Relaxed crystal structures

Ag2TiNbS4 (P63/mmc), relaxed in r2SCAN+rVV10:
{"group": "P6_3/mmc", "cell": {"a": 3.408, "c": 27.574}, "sites": [["Ag", "4e", 0, 0, 0.1226], ["Ti", "2a", 0, 0, 0], ["Nb", "2b", 0, 0, 0.25], ["S", "4f", "1/3", "2/3", 0.0528], ["S", "4f", "1/3", "2/3", 0.1937]]}

Ag2TiNbS4 (P63/mmc), relaxed in r2SCAN+rVV10:
{"group": "P6_3/mmc", "cell": {"a": 3.377, "c": 29.284}, "sites": [["Ti", "2a", 0, 0, 0], ["Nb", "2c", "1/3", "2/3", 0.25], ["S", "4f", "1/3", "2/3", 0.0493], ["S", "4e", 0, 0, 0.1966], ["Ag", "4f", "1/3", "2/3", 0.1316]]}

Ag2TiNbS4 (P63/mmc), relaxed in r2SCAN+rVV10:
{"group": "P6_3/mmc", "cell": {"a": 3.351, "c": 31.084}, "sites": [["Ti", "2a", 0, 0, 0], ["Nb", "2d", "2/3", "1/3", 0.25], ["S", "4f", "1/3", "2/3", 0.0467], ["S", "4f", "1/3", "2/3", 0.2005], ["Ag", "4f", "1/3", "2/3", 0.1236]]}

Ag2TiNbS4 (Pmmn), relaxed in r2SCAN+rVV10:
{"group": "Pmmn", "origin": 2, "cell": {"a": 3.342, "b": 15.56, "c": 5.8}, "sites": [["Ti", "2a", 0.25, 0.25, 0.5893], ["Nb", "2b", 0.25, 0.75, 0.9245], ["S", "4e", 0.25, 0.1531, 0.2514], ["S", "4e", 0.25, 0.8476, 0.257], ["Ag", "4e", 0.25, 1.0003, 0.2574]]}

Ag2TiNbS4 (P3), relaxed in r2SCAN+rVV10:
{"group": "P3", "cell": {"a": 5.829, "c": 45.454}, "sites": [["Ag", "1a", 0, 0, 0], ["Ag", "3d", 0.4899, 0.0003, 0.0008], ["Ag", "1b", "1/3", "2/3", 0.0513], ["Ag", "3d", 0.8253, 0.1587, 0.0514], ["Ag", "1c", "2/3", "1/3", 0.1029], ["Ag", "3d", 0.1774, 0.8442, 0.1018], ["S", "3d", 0.3283, -0.0051, 0.1556], ["Nb", "1a", 0, 0, 0.19], ["Nb", "1b", "1/3", "2/3", 0.19], ["Nb", "1c", "2/3", "1/3", 0.1893], ["S", "3d", 0.3355, 0.0021, 0.2236], ["Ag", "3d", 0.3371, 0.0038, 0.2759], ["S", "3d", 0.3334, 0.0001, 0.3282], ["Nb", "3d", 0.6667, 0, 0.362], ["S", "3d", 0.3334, 0, 0.3958], ["Ag", "3d", 0.3334, 0.0001, 0.4481], ["S", "3d", 0.3333, 0, 0.5002], ["Nb", "1a", 0, 0, 0.5343], ["Nb", "1b", "1/3", "2/3", 0.5343], ["Nb", "1c", "2/3", "1/3", 0.5343], ["S", "3d", 0.3333, 0, 0.5674], ["S", "3d", 0.6667, 0, 0.6302], ["Ti", "1a", 0, 0, 0.6615], ["Ti", "1b", "1/3", "2/3", 0.6615], ["Ti", "1c", "2/3", "1/3", 0.6615], ["S", "3d", 0.3333, 0, 0.6928], ["S", "3d", 0.6667, 0, 0.757], ["Ti", "1a", 0, 0, 0.7882], ["Ti", "1b", "1/3", "2/3", 0.7882], ["Ti", "1c", "2/3", "1/3", 0.7882], ["S", "3d", 0.3333, 0, 0.8196], ["S", "3d", 0.6685, -0.0001, 0.8834], ["Ti", "1a", 0, 0, 0.9147], ["Ti", "1b", "1/3", "2/3", 0.9138], ["Ti", "1c", "2/3", "1/3", 0.9138], ["S", "3d", 0.3366, 0, 0.9466]]}

Ag2TiNbS4 (P3), relaxed in r2SCAN+rVV10:
{"group": "P3", "cell": {"a": 5.852, "c": 45.029}, "sites": [["Ag", "1a", 0, 0, 0], ["Ag", "3d", 0.496, -0.0018, 0.0023], ["Ag", "1b", "1/3", "2/3", 0.0537], ["Ag", "3d", 0.8391, 0.1705, 0.0513], ["S", "3d", 0.3331, 0.0065, 0.1047], ["Nb", "1a", 0, 0, 0.1393], ["Nb", "1b", "1/3", "2/3", 0.1384], ["Nb", "1c", "2/3", "1/3", 0.1393], ["S", "3d", 0.3334, -0.0027, 0.173], ["Ag", "3d", 0.3335, -0.0046, 0.2257], ["S", "3d", 0.3333, -0.0001, 0.2785], ["Nb", "3d", 0.6667, 0, 0.3125], ["S", "3d", 0.3334, 0, 0.3465], ["Ag", "3d", 0.3353, -0.0001, 0.3993], ["S", "3d", 0.3343, 0, 0.452], ["Nb", "1a", 0, 0, 0.4859], ["Nb", "1b", "1/3", "2/3", 0.486], ["Nb", "1c", "2/3", "1/3", 0.486], ["S", "3d", 0.3275, 0, 0.5205], ["Ag", "1b", "1/3", "2/3", 0.5613], ["Ag", "1c", "2/3", "1/3", 0.5613], ["S", "3d", 0.6713, 0, 0.6029], ["Ti", "1a", 0, 0, 0.6353], ["Ti", "1b", "1/3", "2/3", 0.6353], ["Ti", "1c", "2/3", "1/3", 0.6353], ["S", "3d", 0.3398, 0.0001, 0.6671], ["Ag", "1a", 0, 0, 0.7055], ["S", "3d", 0.6604, -0.0004, 0.744], ["Ti", "1a", 0, 0, 0.7761], ["Ti", "1b", "1/3", "2/3", 0.7759], ["Ti", "1c", "2/3", "1/3", 0.776], ["S", "3d", 0.333, 0.006, 0.808], ["Ag", "1b", "1/3", "2/3", 0.8465], ["S", "3d", 0.6758, 0.0069, 0.8847], ["Ti", "1a", 0, 0, 0.9172], ["Ti", "1b", "1/3", "2/3", 0.9155], ["Ti", "1c", "2/3", "1/3", 0.9159], ["S", "3d", 0.3378, -0.0011, 0.9488]]}

Ag2TiNbS4 (P21/m), relaxed in r2SCAN+rVV10:
{"group": "P2_1/m", "cell": {"a": 11.906, "b": 3.356, "c": 7.969, "beta": 104.06}, "sites": [["Nb", "2e", 0.104, 0.25, 0.0074], ["Ti", "2e", 0.3834, 0.75, 0.0007], ["S", "2e", 0.3199, 0.25, 0.1819], ["S", "2e", 0.5729, 0.75, 0.1946], ["S", "2e", 0.8195, 0.25, 0.1724], ["S", "2e", 0.0757, 0.75, 0.2187], ["Ag", "2e", 0.3875, 0.25, 0.493], ["Ag", "2e", 0.8866, 0.25, 0.4771]]}

Ag2TiNbS4 (Pc), relaxed in r2SCAN+rVV10:
{"group": "Pc", "cell": {"a": 76.397, "b": 3.366, "c": 5.848, "beta": 88.92}, "sites": [["Ag", "2a", 0, 0.0031, 0], ["Ag", "2a", 0.0224, 0.5001, 0.2446], ["Ag", "2a", 0.0448, -0.0005, 0.9891], ["Ag", "2a", 0.0673, 0.5005, 0.2335], ["Ag", "2a", 0.0897, 0.0002, 0.9781], ["Ag", "2a", 0.112, 0.4932, 0.2231], ["S", "2a", 0.1432, 0.253, 0.2301], ["Nb", "2a", 0.1632, 0.2496, 0.5574], ["S", "2a", 0.1833, 0.2508, 0.2195], ["Ag", "2a", 0.2144, 0.2504, 0.2116], ["S", "2a", 0.2455, 0.25, 0.2038], ["Nb", "2a", 0.2656, 0.25, 0.8658], ["S", "2a", 0.2857, 0.25, 0.194], ["Ag", "2a", 0.3168, 0.25, 0.1864], ["S", "2a", 0.3479, 0.25, 0.1788], ["Nb", "2a", 0.368, 0.25, 0.507], ["S", "2a", 0.3881, 0.25, 0.1689], ["Ag", "2a", 0.4192, 0.25, 0.1611], ["S", "2a", 0.4504, 0.25, 0.1532], ["Nb", "2a", 0.4704, 0.25, 0.8151], ["S", "2a", 0.4905, 0.25, 0.1433], ["Ag", "2a", 0.5216, 0.25, 0.1355], ["S", "2a", 0.5526, 0.25, 0.128], ["Nb", "2a", 0.5729, 0.25, 0.456], ["S", "2a", 0.5926, 0.25, 0.1182], ["S", "2a", 0.6299, 0.25, 0.7761], ["Ti", "2a", 0.6485, 0.25, 0.4384], ["S", "2a", 0.6671, 0.25, 0.1007], ["S", "2a", 0.7053, 0.25, 0.7583], ["Ti", "2a", 0.7239, 0.25, 0.4206], ["S", "2a", 0.7425, 0.25, 0.0829], ["S", "2a", 0.7808, 0.25, 0.7406], ["Ti", "2a", 0.7994, 0.25, 0.403], ["S", "2a", 0.818, 0.25, 0.0653], ["S", "2a", 0.8563, 0.25, 0.723], ["Ti", "2a", 0.8748, 0.25, 0.3854], ["S", "2a", 0.8935, 0.25, 0.0476], ["S", "2a", 0.9314, 0.2504, 0.7056], ["Ti", "2a", 0.9497, 0.2488, 0.3677], ["S", "2a", 0.9689, 0.2495, 0.0311]]}

Ag2TiNbS4 (P3), relaxed in r2SCAN+rVV10:
{"group": "P3", "cell": {"a": 5.828, "c": 45.421}, "sites": [["Ag", "1a", 0, 0, 0.0015], ["Ag", "3d", 0.4975, -0.0006, 0.0004], ["Ag", "1b", "1/3", "2/3", 0.0515], ["Ag", "3d", 0.8313, 0.1648, 0.0515], ["Ag", "1c", "2/3", "1/3", 0.1014], ["Ag", "3d", 0.1676, 0.8338, 0.1025], ["S", "1a", 0, 0, 0.155], ["S", "1b", "1/3", "2/3", 0.1551], ["S", "1c", "2/3", "1/3", 0.156], ["Nb", "3d", 0.3326, -0.0007, 0.1897], ["S", "1a", 0, 0, 0.2235], ["S", "1b", "1/3", "2/3", 0.2235], ["S", "1c", "2/3", "1/3", 0.2235], ["Ag", "1a", 0, 0, 0.2758], ["Ag", "1b", "1/3", "2/3", 0.2758], ["Ag", "1c", "2/3", "1/3", 0.2758], ["S", "1a", 0, 0, 0.3282], ["S", "1b", "1/3", "2/3", 0.3282], ["S", "1c", "2/3", "1/3", 0.3282], ["Nb", "3d", 0.6667, 0, 0.362], ["S", "1a", 0, 0, 0.3959], ["S", "1b", "1/3", "2/3", 0.3959], ["S", "1c", "2/3", "1/3", 0.3959], ["Ag", "1a", 0, 0, 0.4481], ["Ag", "1b", "1/3", "2/3", 0.4481], ["Ag", "1c", "2/3", "1/3", 0.4481], ["S", "1a", 0, 0, 0.5003], ["S", "1b", "1/3", "2/3", 0.5003], ["S", "1c", "2/3", "1/3", 0.5003], ["Nb", "3d", 0.3333, 0, 0.5344], ["S", "1a", 0, 0, 0.5676], ["S", "1b", "1/3", "2/3", 0.5676], ["S", "1c", "2/3", "1/3", 0.5676], ["S", "3d", 0.6667, 0, 0.6304], ["Ti", "3d", 0.3333, 0, 0.6617], ["S", "1a", 0, 0, 0.693], ["S", "1b", "1/3", "2/3", 0.693], ["S", "1c", "2/3", "1/3", 0.693], ["S", "3d", 0.6667, 0, 0.7573], ["Ti", "3d", 0.3333, 0, 0.7885], ["S", "1a", 0, 0, 0.82], ["S", "1b", "1/3", "2/3", 0.82], ["S", "1c", "2/3", "1/3", 0.82], ["S", "3d", 0.667, 0, 0.8838], ["Ti", "3d", 0.3336, 0.0001, 0.9145], ["S", "1a", 0, 0, 0.9464], ["S", "1b", "1/3", "2/3", 0.9474], ["S", "1c", "2/3", "1/3", 0.9475]]}

AgTiS2 (R-3m), relaxed in r2SCAN+rVV10:
{"group": "R-3m", "cell": {"a": 3.374, "c": 23.036}, "sites": [["Ag", "3a", 0, 0, 0], ["Ti", "3b", 0, 0, 0.5], ["S", "6c", 0, 0, 0.104]]}

Ag2TiNbS4 (P21/c), relaxed in r2SCAN+rVV10:
{"group": "P2_1/c", "cell": {"a": 61.134, "b": 3.367, "c": 5.857, "beta": 91.55}, "sites": [["Ag", "4e", 0.0141, 0.2494, 0.379], ["Ag", "4e", 0.0422, 0.7502, 0.1368], ["Ag", "4e", 0.0702, 0.2563, 0.3945], ["Ag", "4e", 0.1982, 0.4998, 0.4167], ["Ti", "4e", 0.3568, 0, 0.6267], ["Ti", "4e", 0.4528, 0.5, 0.4863], ["Nb", "4e", 0.1342, 0, 0.5655], ["Nb", "4e", 0.2623, 0, 0.6018], ["S", "4e", 0.1091, 0.4974, 0.3906], ["S", "4e", 0.1594, 0.4995, 0.4055], ["S", "4e", 0.2369, 0, 0.9276], ["S", "4e", 0.2868, 0, 0.9415], ["S", "4e", 0.3335, 0, 0.2871], ["S", "4e", 0.38, 0, 0.9662], ["S", "4e", 0.4296, 0, 0.3126], ["S", "4e", 0.4761, 0, 0.6597]]}
